Relaxed structures from a DFT study of a free-standing 1.17 nm thick (010) film of NiSi (Pnma); 7 atomic layers

They can include metastable forms, forms that only their symmetry keeps from distorting, and reference structures, such as a clean host or a free molecule. Many lattices were held, and may come from another functional.

A film (14 Ni and 14 Si atoms), relaxed in PBEsol:
28
Lattice="5.1166 0 0 0 5.5713 0 0 0 25" pbc="T T F"
Ni 2.629 1.054 7.65
Ni 0.071 1.731 7.65
Si 3.455 3.176 7.578
Si 0.897 5.181 7.578
Si 4.184 0.471 9.187
Si 1.626 2.314 9.187
Ni 5.077 3.842 9.185
Ni 2.518 4.515 9.185
Si 3.477 3.249 10.829
Si 0.919 5.108 10.829
Ni 2.606 1.044 10.873
Ni 0.048 1.742 10.873
Si 4.204 0.447 12.5
Si 1.646 2.338 12.5
Ni 5.061 3.837 12.5
Ni 2.503 4.52 12.5
Ni 2.606 1.044 14.127
Ni 0.048 1.742 14.127
Si 3.477 3.249 14.171
Si 0.919 5.108 14.171
Si 4.184 0.471 15.813
Si 1.626 2.314 15.813
Ni 5.077 3.842 15.815
Ni 2.518 4.515 15.815
Ni 2.629 1.054 17.35
Ni 0.071 1.731 17.35
Si 3.455 3.176 17.422
Si 0.897 5.181 17.422

A film (14 Ni and 14 Si atoms), relaxed in r2SCAN:
28
Lattice="5.1166 0 0 0 5.5713 0 0 0 25" pbc="T T F"
Si 3.455 3.164 7.574
Si 0.896 5.193 7.574
Ni 2.626 1.053 7.651
Ni 0.068 1.732 7.651
Si 4.187 0.461 9.178
Si 1.629 2.325 9.178
Ni 5.081 3.851 9.178
Ni 2.523 4.506 9.178
Si 3.475 3.241 10.829
Si 0.916 5.116 10.829
Ni 2.601 1.051 10.868
Ni 0.042 1.735 10.868
Si 4.205 0.44 12.5
Si 1.647 2.345 12.5
Ni 5.068 3.841 12.5
Ni 2.51 4.516 12.5
Ni 2.601 1.051 14.132
Ni 0.042 1.735 14.132
Si 3.475 3.241 14.171
Si 0.916 5.116 14.171
Si 4.187 0.461 15.822
Si 1.629 2.325 15.822
Ni 5.081 3.851 15.822
Ni 2.523 4.506 15.822
Ni 2.626 1.053 17.349
Ni 0.068 1.732 17.349
Si 3.455 3.164 17.426
Si 0.896 5.193 17.426
